Relaxed crystal structures

Ag2VO2(AsO4) (P-1), relaxed in r2SCAN+rVV10:
{"group": "P-1", "cell": {"a": 6.409, "b": 6.325, "c": 6.988, "alpha": 93.19, "beta": 116.07, "gamma": 89.95}, "sites": [["Ag", "2i", 0.1084, 0.3897, 0.2145], ["Ag", "2i", 0.3232, 0.5946, 0.6666], ["V", "2i", 0.1247, 0.0789, 0.7317], ["As", "2i", 0.3456, 0.8529, 0.1953], ["O", "2i", -0.0003, 0.7922, 0.4969], ["O", "2i", 0.1581, 1.0007, 0.2527], ["O", "2i", 0.2271, 0.2671, 0.919], ["O", "2i", 0.2301, 0.8067, 0.9263], ["O", "2i", 0.3966, 0.6248, 0.3192], ["O", "2i", 0.4068, -0.0009, 0.7127]]}

Tl4BaV2O8 (R-3m), relaxed in r2SCAN+rVV10:
{"group": "R-3m", "cell": {"a": 5.808, "c": 27.843}, "sites": [["Ba", "3a", 0, 0, 0], ["Tl", "6c", 0, 0, 0.1389], ["Tl", "6c", 0, 0, 0.4258], ["V", "6c", 0, 0, 0.2787], ["O", "6c", 0, 0, 0.3398], ["O", "18h", 0.8395, 0.1605, 0.258]]}

Rb2Tl2BaV2O8 (R-3m), relaxed in r2SCAN+rVV10:
{"group": "R-3m", "cell": {"a": 5.927, "c": 26.837}, "sites": [["Ba", "3a", 0, 0, 0], ["Rb", "6c", 0, 0, 0.1528], ["Tl", "6c", 0, 0, 0.4261], ["V", "6c", 0, 0, 0.2777], ["O", "6c", 0, 0, 0.3414], ["O", "18h", 0.8444, 0.1556, 0.2549]]}

Tl4BaV2O8 (I422), relaxed in r2SCAN:
{"group": "I422", "cell": {"a": 7.064, "c": 11.943}, "sites": [["Ba", "2a", 0, 0, 0], ["V", "4c", 0, 0.5, 0], ["Tl", "8j", 0.3305, 0.8305, 0.25], ["O", "16k", 0.3511, 0.1232, 0.0878]]}

Tl4BaV2O8 (P42/mnm), relaxed in r2SCAN:
{"group": "P4_2/mnm", "cell": {"a": 9.904, "c": 6.017}, "sites": [["Tl", "8i", 0.1337, 0.621, 0], ["Ba", "2a", 0, 0, 0], ["V", "4f", 0.265, 0.265, 0], ["O", "8i", 0.0937, 0.2841, 0], ["O", "8j", 0.3329, 0.3329, 0.2395]]}

Tl4SrV2O8 (Pnnm), relaxed in r2SCAN+rVV10:
{"group": "Pnnm", "cell": {"a": 8.908, "b": 10.167, "c": 5.962}, "sites": [["Tl", "4g", 0.1766, 0.3797, 0], ["Tl", "4g", 0.3812, 0.1171, 0], ["Sr", "2a", 0, 0, 0], ["V", "4g", 0.2723, 0.7066, 0], ["O", "4g", 0.0979, 0.6352, 0], ["O", "4g", 0.2507, 0.8753, 0], ["O", "8h", 0.1366, 0.1562, 0.2618]]}

Tl4BaV2O8 (P42/mnm), relaxed in r2SCAN+rVV10:
{"group": "P4_2/mnm", "cell": {"a": 9.783, "c": 5.981}, "sites": [["Tl", "8i", 0.1374, 0.6174, 0], ["Ba", "2a", 0, 0, 0], ["V", "4f", 0.2653, 0.2653, 0], ["O", "8i", 0.0919, 0.2849, 0], ["O", "8j", 0.3337, 0.3337, 0.2406]]}

Tl4BaV2O8 (Cmc21), relaxed in r2SCAN:
{"group": "Cmc2_1", "cell": {"a": 5.799, "b": 10.619, "c": 19.283}, "sites": [["Tl", "4a", 0, 0.0226, 0], ["Tl", "4a", 0, 0.2881, 0.1452], ["Tl", "4a", 0, 0.3017, 0.5408], ["Tl", "4a", 0, 0.389, 0.7226], ["Ba", "4a", 0, 0.2599, 0.3424], ["V", "4a", 0, 0.0579, 0.7081], ["V", "4a", 0, 0.3861, 0.9263], ["O", "4a", 0, 0.0717, 0.6202], ["O", "4a", 0, 0.099, 0.2321], ["O", "4a", 0, 0.3327, 0.8429], ["O", "4a", 0, 0.4535, 0.4287], ["O", "8b", 0.2432, 0.1307, 0.7396], ["O", "8b", 0.2495, 0.1679, 0.4641]]}

Tl4BaV2O8 (Cmc21), relaxed in r2SCAN+rVV10:
{"group": "Cmc2_1", "cell": {"a": 5.762, "b": 10.482, "c": 19.059}, "sites": [["Tl", "4a", 0, 0.0237, 0], ["Tl", "4a", 0, 0.2939, 0.1438], ["Tl", "4a", 0, 0.3069, 0.545], ["Tl", "4a", 0, 0.386, 0.7241], ["Ba", "4a", 0, 0.2621, 0.3444], ["V", "4a", 0, 0.0546, 0.7088], ["V", "4a", 0, 0.3813, 0.9293], ["O", "4a", 0, 0.0722, 0.6199], ["O", "4a", 0, 0.105, 0.2314], ["O", "4a", 0, 0.326, 0.8452], ["O", "4a", 0, 0.4562, 0.4311], ["O", "8b", 0.2447, 0.1265, 0.7415], ["O", "8b", 0.2482, 0.1723, 0.4678]]}

Tl4SrV2O8 (P21), relaxed in r2SCAN+rVV10:
{"group": "P2_1", "cell": {"a": 5.752, "b": 18.51, "c": 5.909, "beta": 118.1}, "sites": [["Sr", "2a", 0.7123, 0.8444, 0.4613], ["V", "2a", 0.0559, 0.7196, 0.108], ["V", "2a", 0.3616, 0.936, 0.7807], ["Tl", "2a", 0.7403, 0.648, 0.4216], ["Tl", "2a", 0.3931, 0.7323, 0.7703], ["Tl", "2a", 0.0077, 0.0025, 0.0665], ["Tl", "2a", 0.6805, 0.0482, 0.4052], ["O", "2a", 0.0225, 0.6283, 0.1192], ["O", "2a", 0.919, 0.7485, 0.7946], ["O", "2a", 0.3854, 0.7418, 0.2627], ["O", "2a", 0.8993, 0.7585, 0.2624], ["O", "2a", 0.4053, 0.8567, 0.6594], ["O", "2a", 0.4978, 0.9316, 0.107], ["O", "2a", 0.5221, 1.0017, 0.7057], ["O", "2a", 0.0262, 0.9537, 0.6615]]}

Tl4BaV2O8 (Cm), relaxed in r2SCAN+rVV10:
{"group": "Cm", "cell": {"a": 10.805, "b": 5.737, "c": 9.594, "beta": 103.63}, "sites": [["Tl", "2a", 0, 0, 0], ["Tl", "2a", 0.2117, 0, 0.8021], ["Tl", "2a", 0.4713, 0, 0.659], ["Tl", "2a", 0.6993, 0, 0.0747], ["Ba", "2a", 0.044, 0, 0.4014], ["V", "2a", 0.3626, 0, 0.2381], ["V", "2a", 0.7921, 0, 0.657], ["O", "2a", 0.2059, 0, 0.2366], ["O", "2a", 0.4567, 0, 0.4086], ["O", "2a", 0.7827, 0, 0.8347], ["O", "2a", 0.9495, 0, 0.6461], ["O", "4b", 0.2176, 0.2536, 0.5818], ["O", "4b", 0.3965, 0.2518, 0.1559]]}

Tl4BaV2O8 (I41/a), relaxed in r2SCAN:
{"group": "I4_1/a", "origin": 1, "cell": {"a": 8.16, "c": 17.133}, "sites": [["Ba", "4a", 0, 0, 0], ["V", "8e", 0, 0, 0.204], ["Tl", "16f", 0.6677, 0.1814, 0.1627], ["O", "16f", 0.1502, 0.0723, 0.1424], ["O", "16f", 0.9213, 0.1591, 0.2576]]}

Tl4BaV2O8 (I41/a), relaxed in r2SCAN+rVV10:
{"group": "I4_1/a", "origin": 1, "cell": {"a": 8.049, "c": 16.906}, "sites": [["Ba", "4a", 0, 0, 0], ["V", "8e", 0, 0, 0.2055], ["Tl", "16f", 0.6617, 0.1768, 0.1654], ["O", "16f", 0.1509, 0.0768, 0.1435], ["O", "16f", 0.9181, 0.1596, 0.2602]]}

Tl4SrV2O8 (I41/a), relaxed in r2SCAN+rVV10:
{"group": "I4_1/a", "origin": 1, "cell": {"a": 7.958, "c": 16.718}, "sites": [["Sr", "4a", 0, 0, 0], ["V", "8e", 0, 0, 0.2], ["Tl", "16f", 0.6607, 0.1849, 0.169], ["O", "16f", 0.1547, 0.0701, 0.1367], ["O", "16f", 0.925, 0.1667, 0.2548]]}

Tl4SrV2O8 (I41/a), relaxed in r2SCAN+rVV10:
{"group": "I4_1/a", "origin": 1, "cell": {"a": 7.556, "c": 19.646}, "sites": [["Sr", "4a", 0, 0, 0], ["V", "8e", 0, 0, 0.1702], ["Tl", "16f", 0.6434, 0.2442, 0.1884], ["O", "16f", 0.1818, 0.0212, 0.1189], ["O", "16f", 0.9667, 0.1812, 0.2215]]}

Tl4SrV2O8 (R-3m), relaxed in r2SCAN+rVV10:
{"group": "R-3m", "cell": {"a": 5.735, "c": 27.59}, "sites": [["Tl", "6c", 0, 0, 0.1368], ["Tl", "6c", 0, 0, 0.4279], ["Sr", "3a", 0, 0, 0], ["V", "6c", 0, 0, 0.2823], ["O", "6c", 0, 0, 0.3435], ["O", "18h", 0.1633, 0.8367, 0.7381]]}

Tl4SrV2O8 (C2), relaxed in r2SCAN+rVV10:
{"group": "C2", "cell": {"a": 10.065, "b": 5.71, "c": 9.727, "beta": 109.82}, "sites": [["Sr", "2a", 0, 0.061, 0], ["V", "4c", 0.7152, 0.009, 0.1544], ["Tl", "4c", 0.4204, -0.0021, 0.281], ["Tl", "4c", 0.1315, -0.0149, 0.4089], ["O", "4c", 0.6477, 0.9484, 0.9733], ["O", "4c", 0.8965, 0.0076, 0.2114], ["O", "4c", 0.6558, 0.2731, 0.196], ["O", "4c", 0.6573, 0.7854, 0.2367]]}
